Relaxed crystal structures

Pb2SnO4 (P42/mbc), relaxed in r2SCAN:
{"group": "P4_2/mbc", "cell": {"a": 8.807, "c": 6.346}, "sites": [["Pb", "8h", 0.1431, 0.1616, 0], ["Sn", "4d", 0, 0.5, 0.25], ["O", "8g", 0.335, 0.835, 0.25], ["O", "8h", 0.0963, 0.623, 0]]}

Hg2WO4 (P2/c), relaxed in r2SCAN:
{"group": "P2/c", "cell": {"a": 6.352, "b": 4.955, "c": 8.64, "beta": 91.04}, "sites": [["Hg", "4g", 0.1956, 0.0487, 0.987], ["W", "2f", 0.5, 0.538, 0.25], ["O", "4g", 0.726, 0.3353, 0.258], ["O", "4g", 0.5053, 0.7582, 0.0814]]}

Tl2WO4 (C2), relaxed in r2SCAN:
{"group": "C2", "cell": {"a": 10.519, "b": 6.515, "c": 8.06, "beta": 88.5}, "sites": [["Tl", "2a", 0, 0, 0], ["Tl", "2b", 0, -0.0377, 0.5], ["Tl", "4c", 0.3357, 1.0028, 0.8182], ["W", "4c", 0.3379, -0.0175, 0.3081], ["O", "4c", 0.2992, 0.065, 0.514], ["O", "4c", 0.1972, 0.9064, 0.2049], ["O", "4c", 0.45, 0.7777, 0.3039], ["O", "4c", 0.4129, 0.1887, 0.1975]]}

Hg2MoO4 (C2/c), relaxed in r2SCAN:
{"group": "C2/c", "cell": {"a": 6.847, "b": 8.331, "c": 9.99, "beta": 100.61}, "sites": [["Hg", "8f", 0.6069, 0.0677, 0.4245], ["Mo", "4e", 0, 0.9852, 0.25], ["O", "8f", 0.7936, 0.1081, 0.2717], ["O", "8f", 0.0708, 0.8645, 0.3949]]}

MgGe2O4 (P2/m), relaxed in r2SCAN:
{"group": "P2/m", "cell": {"a": 4.802, "b": 3.015, "c": 6.275, "beta": 95.72}, "sites": [["Mg", "1a", 0, 0, 0], ["Ge", "2n", 0.5327, 0.5, 0.3083], ["O", "2m", 0.7289, 0, 0.2603], ["O", "2n", 0.7689, 0.5, 0.863]]}

Tl2MoO4 (Fd-3m), relaxed in r2SCAN:
{"group": "Fd-3m", "origin": 2, "cell": {"a": 10.211}, "sites": [["Tl", "16d", 0.5, 0.5, 0.5], ["Mo", "8a", 0.125, 0.125, 0.125], ["O", "32e", 0.2254, 0.2254, 0.2254]]}

CaSb2O4 (P42/mbc), relaxed in r2SCAN:
{"group": "P4_2/mbc", "cell": {"a": 9.167, "c": 6.241}, "sites": [["Sb", "8h", 0.184, 0.1752, 0], ["Ca", "4d", 0, 0.5, 0.25], ["O", "8g", 0.3167, 0.8167, 0.25], ["O", "8h", 0.1096, 0.6446, 0]]}

Zn2TiO4 (P4122), relaxed in r2SCAN:
{"group": "P4_122", "cell": {"a": 5.999, "c": 8.381}, "sites": [["Zn", "4c", 0.2533, 0.2533, 0.375], ["Zn", "4a", 0, 0.2432, 0], ["Ti", "4b", 0.5, 0.2377, 0], ["O", "8d", 0.9756, 0.7353, 0.2498], ["O", "8d", 0.5155, 0.2651, 0.2331]]}
